Relaxed surfaces of ScGaS3 (Cmc21)

Miller indices refer to the conventional cell with roughly a = 3.7 Å, b = 19.0 Å, c = 6.1 Å. A slab's termination, or an adsorbate's site, needn't be the most stable one. Unless it was free, the lattice is the bulk crystal's, which may come from another functional.

A (010) slab (4 Ga, 12 S and 4 Sc atoms), relaxed in r2SCAN+rVV10:
20
Lattice="3.7024 0 0 0 6.1022 0 0 0 31.7108" pbc="T T F"
S 0 0.163 7.449
S 1.851 3.327 8.318
Ga 1.851 1.105 8.423
Sc 0 4.584 9.465
S 1.851 0.024 10.489
S 0 3.081 11.603
Sc 1.851 1.535 12.619
Ga 0 4.156 13.676
S 0 0.277 13.766
S 1.851 3.206 14.641
S 1.851 0.155 17.07
S 0 3.328 17.945
Ga 0 1.105 18.035
Sc 1.851 4.586 19.092
S 0 0.03 20.108
S 1.851 3.075 21.221
Sc 0 1.533 22.246
Ga 1.851 4.156 23.288
S 1.851 0.276 23.393
S 0 3.214 24.261

A (010) slab (6 Ga, 18 S and 6 Sc atoms), relaxed in r2SCAN+rVV10 with the first 10 atoms held:
30
Lattice="3.7024 0 0 0 6.1022 0 0 0 41.3265" pbc="T T F"
S 1.851 0.154 17.066
S 0 3.328 17.943
Ga 0 1.104 18.031
Sc 1.851 4.586 19.089
S 0 0.03 20.104
S 1.851 3.081 21.223
Sc 0 1.535 22.238
Ga 1.851 4.155 23.295
S 1.851 0.277 23.383
S 0 3.205 24.261
S 0 0.163 7.449
S 1.851 3.327 8.318
Ga 1.851 1.105 8.423
Sc 0 4.584 9.465
S 1.851 0.024 10.489
S 0 3.081 11.603
Sc 1.851 1.535 12.619
Ga 0 4.156 13.676
S 0 0.277 13.766
S 1.851 3.206 14.641
S 0 0.155 26.685
S 1.851 3.328 27.56
Ga 1.851 1.105 27.651
Sc 0 4.586 28.708
S 1.851 0.03 29.724
S 0 3.075 30.837
Sc 1.851 1.533 31.862
Ga 0 4.156 32.904
S 0 0.276 33.009
S 1.851 3.214 33.877
